Relaxed structures: Cmcm SrSn(111) on Fm-3m TiN(100)

2 cells of SrSn(111) on 9 of TiN(100), with [10-1] along [01-3]; the film is strained by −0.9% and −4.2% in the plane and +1.6% along its normal. The learned potential PET-MAD placed the film on the substrate, for up to three pairs of terminations. DFT then relaxed up to 6 Å on each side of the interface, with the rest of the substrate held and the rest of the film rigid, and the same atoms of each slab alone.

The interface (54 N, 16 Sn, 16 Sr and 54 Ti atoms), relaxed in r2SCAN+rVV10:
140
Lattice="2.9929 5.9858 0 -11.9716 2.9929 0 0 0 38.4" pbc="T T F"
N -11.97 2.992 7.168
N -8.977 2.993 7.168
N -5.984 2.993 7.168
N -2.991 2.993 7.168
N 0.001 2.993 7.168
N -8.977 5.985 7.168
N -5.984 5.985 7.168
N -2.991 5.985 7.168
N 0.001 5.985 7.168
Ti -4.489 1.494 7.35
Ti -1.496 1.494 7.35
Ti -10.475 4.487 7.35
Ti -7.482 4.487 7.35
Ti -4.489 4.487 7.35
Ti -1.496 4.487 7.35
Ti 1.496 4.487 7.35
Ti -7.482 7.48 7.35
Ti -4.489 7.48 7.35
N -4.49 1.495 9.331
N -1.497 1.495 9.331
N -10.475 4.488 9.331
N -7.482 4.488 9.331
N -4.49 4.488 9.331
N -1.497 4.488 9.331
N 1.496 4.488 9.331
N -7.482 7.481 9.331
N -4.49 7.481 9.331
Ti -8.981 2.991 9.351
Ti -5.988 2.991 9.351
Ti -2.995 2.991 9.351
Ti -0.002 2.991 9.351
Ti -8.981 5.984 9.351
Ti -5.988 5.984 9.351
Ti -2.995 5.984 9.351
Ti -0.002 5.984 9.351
Ti 2.991 5.984 9.351
Ti -4.492 1.496 11.431
Ti -1.499 1.496 11.431
Ti -10.478 4.489 11.431
Ti -7.485 4.489 11.431
Ti -4.492 4.489 11.431
Ti -1.499 4.489 11.431
Ti 1.494 4.489 11.431
Ti -7.485 7.482 11.431
Ti -4.492 7.482 11.431
N -8.979 2.992 11.461
N -5.986 2.992 11.461
N -2.993 2.992 11.461
N 0 2.992 11.461
N -8.979 5.984 11.461
N -5.986 5.984 11.461
N -2.993 5.984 11.461
N 0 5.984 11.461
N 2.992 5.984 11.461
N -4.492 1.502 13.533
N -1.498 1.5 13.521
N -10.479 4.484 13.53
N -1.499 4.494 13.544
N 1.495 4.486 13.529
N -7.486 7.475 13.527
N -4.491 7.478 13.541
Ti -8.982 2.987 13.584
Ti -5.99 2.993 13.593
Ti -2.994 3.001 13.577
Ti 0.002 2.998 13.582
N -7.482 4.483 13.551
N -4.491 4.489 13.553
Ti -8.977 5.974 13.591
Ti -5.985 5.98 13.591
Ti -2.996 5.983 13.593
Ti -0.007 5.994 13.579
Ti 2.987 5.978 13.567
Ti -1.511 1.52 15.627
Ti -10.465 4.473 15.638
Ti 1.488 4.49 15.641
Ti -7.484 7.439 15.637
Ti -4.474 1.511 15.652
N -8.985 2.978 15.674
N -5.99 2.995 15.699
N -2.99 3.014 15.693
N 0.002 2.996 15.666
Ti -7.491 4.484 15.697
Ti -4.486 4.499 15.691
Ti -1.499 4.508 15.683
N -8.992 5.97 15.699
N -5.991 5.967 15.707
N -2.991 5.993 15.706
N 0.003 5.993 15.668
N 2.989 5.98 15.653
Ti -4.508 7.466 15.669
Ti 0.019 2.958 17.629
Ti 2.979 5.959 17.619
N -4.496 1.517 17.73
N -1.445 1.505 17.693
Ti -9.057 2.935 17.672
Ti -5.975 2.958 17.676
Ti -9.004 5.986 17.724
Ti -2.969 6.029 17.713
Ti 0.049 6.071 17.676
N -7.535 7.465 17.715
Ti -2.978 3.029 17.777
N -10.512 4.461 17.821
N 1.492 4.497 17.819
Ti -6 5.969 17.769
N -4.487 7.481 17.798
N -7.519 4.44 17.89
N -4.481 4.5 17.941
N -1.45 4.521 17.892
Sn -2.595 1.855 20.421
Sr -0.612 4.645 20.527
Sn -6.738 7.024 20.518
Sr -7.773 3.761 20.551
Sr -4.274 4.835 20.902
Sn -5.329 1.592 21.278
Sr -11.599 3.725 21.29
Sn -9.55 6.455 21.387
Sn -1.796 5.784 23.541
Sn -9.133 4.477 23.619
Sr -2.695 2.48 23.751
Sr -7.075 7.121 23.824
Sr -6.413 2.722 24.508
Sr 1.107 4.337 24.514
Sn 0.171 1.061 24.744
Sn -4.399 5.411 24.685
Sn -3.823 3.572 26.852
Sn -8.313 8.062 26.852
Sr -9.23 4.738 27.052
Sr -1.748 6.235 27.052
Sr -1.042 1.999 27.833
Sr -5.531 6.489 27.833
Sn -6.432 3.165 28.032
Sn 1.05 4.661 28.032
Sn -10.442 5.742 30.213
Sn -2.96 7.239 30.213
Sr -3.828 3.925 30.358
Sr -8.318 8.414 30.358
Sr -7.631 4.109 31.153
Sr -0.149 5.606 31.153
Sn -1.075 2.28 31.279
Sn -5.564 6.769 31.279

The strained slab of Cmcm SrSn(111) alone (16 Sn and 16 Sr atoms), relaxed in r2SCAN+rVV10:
32
Lattice="2.9929 5.9858 0 -11.9716 2.9929 0 0 0 24" pbc="T T F"
Sn -2.602 2.292 6.532
Sn -7.091 6.782 6.533
Sr -8.011 3.44 6.594
Sr -0.528 4.936 6.594
Sr 0.153 0.618 7.419
Sr -4.337 5.107 7.419
Sn -5.215 1.81 7.624
Sn -9.704 6.3 7.625
Sn -9.221 4.363 9.766
Sn -1.739 5.859 9.766
Sr -2.646 2.549 9.951
Sr -7.136 7.038 9.952
Sr -6.417 2.778 10.739
Sr 1.065 4.275 10.739
Sn 0.135 0.98 10.947
Sn -4.354 5.469 10.946
Sn -3.82 3.543 13.057
Sn -8.309 8.033 13.057
Sr -9.227 4.709 13.257
Sr -1.745 6.206 13.257
Sr -1.039 1.97 14.038
Sr -5.528 6.46 14.038
Sn -6.429 3.135 14.238
Sn 1.053 4.632 14.238
Sn -10.439 5.713 16.419
Sn -2.956 7.21 16.419
Sr -3.825 3.896 16.564
Sr -8.314 8.385 16.564
Sr -7.628 4.08 17.359
Sr -0.146 5.577 17.359
Sn -1.072 2.251 17.485
Sn -5.561 6.74 17.485
